Relaxed surfaces of LaSr3Cu2Al2O10 (P21)

Miller indices refer to the conventional cell with roughly a = 5.5 Å, b = 5.3 Å, c = 15.6 Å, beta = 90.1°. A slab's termination, or an adsorbate's site, needn't be the most stable one. Unless it was free, the lattice is the bulk crystal's, which may come from another functional.

A (001) slab (16 Al, 16 Cu, 8 La, 80 O and 24 Sr atoms), relaxed in r2SCAN with the first 72 atoms held:
144
Lattice="10.5083 0 0 0 10.9803 0 0 0 32.0278" pbc="T T F"
Sr 2.621 4.165 12.243
Sr 7.875 4.165 12.243
Sr 2.621 9.655 12.243
Sr 7.875 9.655 12.243
Sr 5.245 1.253 12.292
Sr 10.499 1.253 12.292
Sr 5.245 6.743 12.292
Sr 10.499 6.743 12.292
Cu 2.607 1.323 14.03
Cu 7.861 1.323 14.03
Cu 5.236 4.088 14.036
Cu 10.49 4.088 14.036
Cu 2.607 6.813 14.03
Cu 7.861 6.813 14.03
Cu 5.236 9.578 14.036
Cu 10.49 9.578 14.036
O 1.322 2.739 14.1
O 3.919 2.708 14.073
O 6.576 2.739 14.1
O 9.173 2.708 14.073
O 1.322 8.229 14.1
O 3.919 8.199 14.073
O 6.576 8.229 14.1
O 9.173 8.199 14.073
O 1.312 5.431 14.282
O 3.908 5.44 14.266
O 6.566 5.431 14.282
O 9.163 5.44 14.266
O 1.312 10.921 14.282
O 3.908 10.93 14.266
O 6.566 10.921 14.282
O 9.163 10.93 14.266
Sr 5.236 1.427 15.935
Sr 10.49 1.427 15.935
La 2.624 3.982 15.88
La 7.878 3.982 15.88
Sr 5.236 6.917 15.935
Sr 10.49 6.917 15.935
La 2.624 9.472 15.88
La 7.878 9.472 15.88
O 5.069 3.851 16.646
O 10.324 3.851 16.646
O 5.069 9.342 16.646
O 10.324 9.342 16.646
O 2.534 1.73 16.692
O 7.788 1.73 16.692
O 2.534 7.221 16.692
O 7.788 7.221 16.692
O 1.941 4.9 18.144
O 7.195 4.9 18.144
O 1.941 10.39 18.144
O 7.195 10.39 18.144
Al 2.815 0.971 18.237
Al 8.069 0.971 18.237
Al 0.188 4.519 18.214
Al 5.442 4.519 18.214
Al 2.815 6.461 18.237
Al 8.069 6.461 18.237
Al 0.188 10.009 18.214
Al 5.442 10.009 18.214
O 4.568 0.591 18.307
O 9.822 0.591 18.307
O 4.568 6.081 18.307
O 9.822 6.081 18.307
O 2.442 1.639 19.805
O 7.696 1.639 19.805
O 5.161 3.76 19.759
O 10.415 3.76 19.759
O 2.442 7.129 19.805
O 7.696 7.129 19.805
O 5.161 9.25 19.759
O 10.415 9.25 19.759
Sr 10.345 6.684 7.983
Sr 8.109 9.719 8.039
Sr 2.478 9.885 7.982
Sr 2.479 4.16 8.067
Sr 5.433 6.509 8.052
Sr 5.322 1.273 8.161
O 2.577 6.623 8.305
O 7.826 6.927 8.292
O 10.504 9.458 8.293
O 2.81 1.164 8.393
O 5.042 9.81 8.36
O 4.878 4.315 8.542
O 0.165 4.54 8.568
O 7.525 0.792 8.753
Al 2.859 7.23 9.954
Al 8.05 7.281 10.019
O 4.625 7.571 9.999
O 1.998 8.797 10.019
O 7.184 8.844 10.047
Al 0.23 9.095 10.015
Al 5.427 9.179 9.977
Al 2.814 1.722 10.069
Al 8.067 1.776 10.087
O 9.771 2.151 10.107
O 1.915 3.231 10.124
O 7.11 3.26 10.066
Al 0.154 3.641 10.062
Al 5.427 3.692 10.103
O 9.812 7.573 10.111
O 4.541 2.145 10.196
O 2.504 6.532 11.52
O 5.089 9.871 11.547
O 2.476 0.983 11.612
O 7.684 6.542 11.551
O 10.392 9.844 11.55
O 7.785 1.104 11.745
O 5.127 4.411 11.674
O 10.412 4.368 11.673
La 0.043 1.499 20.499
Sr 2.596 4.08 20.54
Sr 7.822 4.084 20.459
Sr 2.611 9.529 20.55
La 5.261 1.486 20.59
La 5.222 7.015 20.615
La 10.494 6.978 20.618
Sr 7.853 9.572 20.556
O 3.953 0.035 22.052
O 6.526 0.057 22.124
O 1.278 5.537 22.113
O 3.891 5.553 22.068
O 1.272 0.077 22.242
O 3.942 2.744 22.168
O 1.292 8.247 22.244
O 9.192 8.255 22.217
O 9.27 0.151 22.305
O 6.52 5.529 22.268
O 9.108 5.465 22.327
O 3.933 8.248 22.262
O 6.517 8.305 22.254
Cu 2.694 1.379 22.359
O 1.238 2.67 22.425
O 6.582 2.885 22.411
Cu 5.124 4.184 22.365
Cu 2.6 6.885 22.438
Cu 7.837 6.995 22.408
Cu 10.498 9.576 22.388
Cu 5.226 9.67 22.44
Cu 7.799 1.364 22.505
Cu 0.042 4.213 22.522
O 9.188 2.774 22.939
Sr 0.131 1.222 23.936
Sr 7.709 4.338 23.881
